Relaxed surfaces of FeAl (P4/mmm)

Miller indices refer to the conventional cell with roughly a = 2.6 Å, c = 3.7 Å. A slab's termination, or an adsorbate's site, needn't be the most stable one. Unless it was free, the lattice is the bulk crystal's, which may come from another functional.

A (101) slab (12 Al and 12 Fe atoms), relaxed in r2SCAN:
24
Lattice="2.6231 0 0 0 9.0934 0 0 0 24.8527" pbc="T T F"
Al 1.305 2.187 6.856
Al 1.305 6.734 6.856
Fe 2.617 4.434 7.168
Fe 2.617 8.98 7.169
Al 1.305 0.766 9.178
Fe 2.617 3.011 9.211
Al 1.305 5.313 9.178
Fe 2.617 7.558 9.211
Al 1.305 3.787 11.338
Al 1.305 8.334 11.338
Fe 2.617 1.506 11.355
Fe 2.617 6.053 11.355
Fe 2.617 0.013 13.482
Al 1.305 2.279 13.499
Fe 2.617 4.559 13.481
Al 1.305 6.825 13.499
Fe 2.617 3.053 15.627
Fe 2.617 7.6 15.627
Al 1.305 0.752 15.659
Al 1.305 5.299 15.659
Fe 2.617 1.631 17.668
Fe 2.617 6.178 17.668
Al 1.305 3.877 17.981
Al 1.305 8.424 17.98

A (110) slab (12 Al and 12 Fe atoms), relaxed in r2SCAN:
24
Lattice="3.7096 0 0 0 7.4275 0 0 0 23.4141" pbc="T T F"
Al 3.704 1.852 6.904
Al 3.704 5.565 6.904
Fe 1.85 3.709 7.184
Fe 1.85 7.422 7.185
Al 1.849 1.853 8.901
Fe 3.704 3.709 8.935
Al 1.849 5.565 8.901
Fe 3.704 7.422 8.937
Al 3.704 1.852 10.772
Fe 1.849 3.709 10.773
Al 3.704 5.566 10.772
Fe 1.849 7.422 10.773
Al 1.849 1.852 12.625
Fe 3.703 3.709 12.624
Al 1.849 5.566 12.625
Fe 3.703 7.422 12.624
Al 3.703 1.853 14.497
Fe 1.848 3.709 14.461
Al 3.703 5.565 14.497
Fe 1.848 7.422 14.461
Fe 3.703 3.709 16.213
Fe 3.703 7.422 16.212
Al 1.848 1.852 16.493
Al 1.848 5.566 16.493

A (001) slab (6 Al and 6 Fe atoms, net moment 0.3 μB), relaxed in r2SCAN with the first 4 atoms held:
12
Lattice="2.6231 0 0 0 2.6231 0 0 0 34.5656" pbc="T T F"
Al 1.312 1.312 14.497
Fe 0 0 16.354
Al 1.312 1.312 18.211
Fe 0 0 20.068
Al 1.312 1.312 7.046
Fe 0 0 8.905
Al 1.312 1.312 10.769
Fe 0 0 12.633
Al 1.312 1.312 21.927
Fe 0 0 23.784
Al 1.312 1.312 25.628
Fe 0 0 27.462

A (102) slab (18 Al and 18 Fe atoms, net moment 0.9 μB), relaxed in r2SCAN:
36
Lattice="2.6231 0 0 0 12.8553 0 0 0 27.7801" pbc="T T F"
Al 1.312 0.322 7.03
Fe 0 2.217 7.986
Fe 0 8.501 7.988
Al 1.312 4.395 8.398
Al 1.312 10.686 8.404
Fe 0 12.835 9.299
Fe 0 6.406 9.362
Al 1.312 2.197 10.12
Al 1.312 8.576 10.143
Fe 0 4.302 10.846
Fe 0 10.725 10.811
Al 1.312 0.013 11.595
Al 1.312 6.435 11.629
Fe 0 2.15 12.383
Fe 0 8.581 12.398
Al 1.312 4.288 13.126
Al 1.312 10.725 13.112
Fe 0 0.009 13.89
Fe 0 6.437 13.89
Al 1.312 2.149 14.668
Al 1.312 8.586 14.655
Fe 0 4.293 15.382
Fe 0 10.725 15.398
Al 1.312 0.006 16.185
Al 1.312 6.439 16.151
Fe 0 8.573 16.934
Fe 0 2.15 16.969
Al 1.312 4.298 17.637
Al 1.312 10.677 17.661
Fe 0 6.468 18.418
Fe 0 0.039 18.481
Al 1.312 2.189 19.376
Al 1.312 8.479 19.383
Fe 0 4.374 19.792
Fe 0 10.657 19.794
Al 1.312 12.552 20.75
